Relaxed surfaces of Zn3Au2 (P-3m1)

Miller indices refer to the conventional cell with roughly a = 4.3 Å, c = 5.3 Å. A slab's termination, or an adsorbate's site, needn't be the most stable one. Unless it was free, the lattice is the bulk crystal's, which may come from another functional.

A (01-11) slab (10 Au and 15 Zn atoms), relaxed in r2SCAN+rVV10:
25
Lattice="4.2829 0 0 -2.1415 6.4886 0 0 0 28.2746" pbc="T T F"
Zn 2.141 3.851 7.783
Au 0 5.193 7.81
Zn 0 0.125 7.86
Au 2.141 1.425 8.479
Zn 0 2.886 8.977
Zn 0 5.77 10.409
Au 0 0.728 10.651
Zn 2.141 2.229 10.973
Au 0 3.551 11.6
Zn 2.141 5.111 12.086
Zn 0 1.275 13.254
Au 2.141 2.813 13.57
Zn 0 4.241 14.137
Au 2.141 5.668 14.704
Zn 2.141 0.717 15.021
Zn 2.141 3.37 16.188
Au 0 4.93 16.674
Zn 2.141 6.253 17.302
Au 2.141 1.264 17.623
Zn 0 2.711 17.866
Zn 0 5.595 19.297
Au 0 0.567 19.795
Zn 2.141 1.867 20.414
Au 0 3.288 20.465
Zn 2.141 4.63 20.491

A (02-21) slab (24 Au and 36 Zn atoms), relaxed in r2SCAN+rVV10 with the first 26 atoms held:
60
Lattice="8.5659 0 0 -2.1415 11.2754 0 0 0 24.7281" pbc="T T F"
Zn 2.141 1.22 10.613
Zn 6.424 1.22 10.613
Zn 2.141 8.859 10.57
Zn 6.424 8.859 10.57
Zn 0 4.857 10.655
Zn 4.283 4.857 10.655
Au 0 2.46 11.49
Au 4.283 2.46 11.49
Au 2.141 6.228 11.487
Au 6.424 6.228 11.487
Zn 2.141 3.832 12.322
Zn 6.424 3.832 12.322
Zn 0 7.468 12.364
Zn 4.283 7.468 12.364
Zn 2.141 11.104 12.407
Zn 6.424 11.104 12.407
Au 2.141 1.201 13.238
Au 6.424 1.201 13.238
Au 2.141 8.707 13.242
Au 6.424 8.707 13.242
Zn 0 2.44 14.115
Zn 4.283 2.44 14.115
Zn 0 10.079 14.073
Zn 4.283 10.079 14.073
Zn 2.141 6.077 14.158
Zn 6.424 6.077 14.158
Zn 0.011 0.426 7.093
Zn 2.149 3.747 7.689
Zn 6.418 3.748 7.726
Au 2.201 1.209 8.043
Au 6.369 1.2 8.04
Au 0.004 5.088 8.059
Au 4.276 5.099 8.061
Zn 2.14 6.428 8.667
Zn 6.425 6.398 8.693
Zn 0.003 2.614 8.83
Zn 4.286 2.576 8.767
Zn 0.034 9.921 9.203
Zn 4.247 9.92 9.197
Au 4.284 0.012 9.656
Au -0.001 7.462 9.722
Au 4.284 7.462 9.721
Au 6.424 11.236 9.738
Au 6.425 3.7 14.99
Au -0.001 7.474 15.007
Au 4.284 7.473 15.007
Au 2.141 3.648 15.072
Zn 0.036 5.016 15.531
Zn 4.249 5.015 15.525
Zn 6.421 1.047 15.899
Zn 2.139 1.085 15.961
Zn 6.423 8.538 16.035
Zn 2.143 8.508 16.061
Au 0.055 2.461 16.688
Au 4.224 2.451 16.685
Au 0.007 9.837 16.667
Au 4.279 9.848 16.67
Zn 2.134 11.189 17.039
Zn 6.431 11.188 17.002
Zn 6.413 3.234 17.635

A (01-12) slab (12 Au and 18 Zn atoms), relaxed in r2SCAN+rVV10:
30
Lattice="4.2829 0 0 0 9.131 0 0 0 25.2434" pbc="T T F"
Au 2.141 1.762 6.648
Zn 0 0.354 6.907
Zn 0 3.055 7.112
Au 2.141 8.195 7.547
Zn 0 6.896 7.932
Zn 2.141 3.146 8.892
Au 0 4.655 9.164
Zn 2.141 6.237 9.27
Au 0 1.751 9.648
Zn 2.141 0.343 9.842
Au 2.141 4.487 11.347
Zn 0 6.047 11.423
Zn 0 0.069 11.575
Au 2.141 7.592 11.565
Zn 0 3.082 11.869
Zn 2.141 2.854 13.374
Zn 2.141 5.867 13.669
Au 0 7.475 13.679
Zn 2.141 9.02 13.821
Au 0 1.449 13.897
Zn 0 5.593 15.402
Au 2.141 4.185 15.595
Zn 0 8.83 15.974
Au 2.141 1.281 16.079
Zn 0 2.79 16.351
Zn 2.141 8.171 17.311
Au 0 6.872 17.696
Zn 2.141 2.881 18.131
Zn 2.141 5.582 18.337
Au 0 4.174 18.595

A (11-20) slab (12 Au and 18 Zn atoms), relaxed in r2SCAN+rVV10:
30
Lattice="5.3239 0 0 0 7.4183 0 0 0 24.9274" pbc="T T F"
Zn 0 0 7.01
Au 4.504 2.438 7.139
Au 0.82 4.98 7.139
Zn 1.935 2.581 7.219
Zn 3.389 4.837 7.219
Au 0.909 1.227 9.236
Au 4.415 6.191 9.236
Zn 3.436 1.226 9.306
Zn 0 3.709 9.289
Zn 1.888 6.192 9.306
Zn 0 0 11.372
Zn 1.906 2.485 11.416
Au 4.448 2.47 11.404
Au 0.876 4.948 11.404
Zn 3.418 4.934 11.416
Au 0.876 1.239 13.524
Zn 3.418 1.225 13.512
Zn 1.906 6.194 13.512
Au 4.448 6.179 13.524
Zn 0 3.709 13.555
Zn 0 0 15.638
Zn 1.888 2.483 15.622
Zn 3.436 4.936 15.622
Au 4.415 2.482 15.691
Au 0.909 4.937 15.691
Zn 3.389 1.128 17.708
Zn 1.935 6.29 17.708
Au 0.82 1.271 17.789
Au 4.504 6.147 17.789
Zn 0 3.709 17.917

A (10-10) slab (16 Au and 24 Zn atoms), relaxed in r2SCAN+rVV10:
40
Lattice="6.8328 0 0 1.4636 6.6743 0 0 0 29.0566" pbc="T T F"
Zn 0.266 0.214 7.255
Au 6.047 2.171 8.415
Au 3.416 5.442 8.415
Zn 3.893 0.391 8.579
Zn 1.216 3.718 8.579
Au 3.451 2.776 9.453
Zn 5.548 4.463 9.543
Zn 1.473 1.185 9.579
Au 7.519 6.049 9.604
Zn 5.324 1.582 10.865
Zn 2.685 4.862 10.865
Au 0.666 0.536 11.944
Zn 2.656 2.136 12.073
Au 4.812 3.871 12.054
Zn 6.784 5.457 12.151
Zn 6.964 2.837 13.238
Zn 4.263 6.195 13.238
Au 4.781 1.11 13.342
Au 2.109 4.433 13.342
Zn 0.039 0.031 14.48
Zn 4.11 3.306 14.576
Au 6.2 2.227 15.714
Au 3.503 5.579 15.714
Zn 4.017 0.5 15.819
Zn 1.349 3.817 15.819
Zn 5.661 4.554 16.906
Zn 1.492 1.201 16.984
Au 7.632 6.14 17.002
Au 3.483 2.802 17.113
Zn 5.657 1.756 18.192
Zn 2.926 5.15 18.192
Zn 2.675 2.152 19.477
Au 4.925 3.962 19.453
Zn 6.897 5.548 19.514
Au 0.697 0.561 19.603
Zn 7.089 2.946 20.478
Zn 4.396 6.293 20.478
Au 4.934 1.166 20.642
Au 2.196 4.57 20.642
Zn 3.882 3.123 21.802
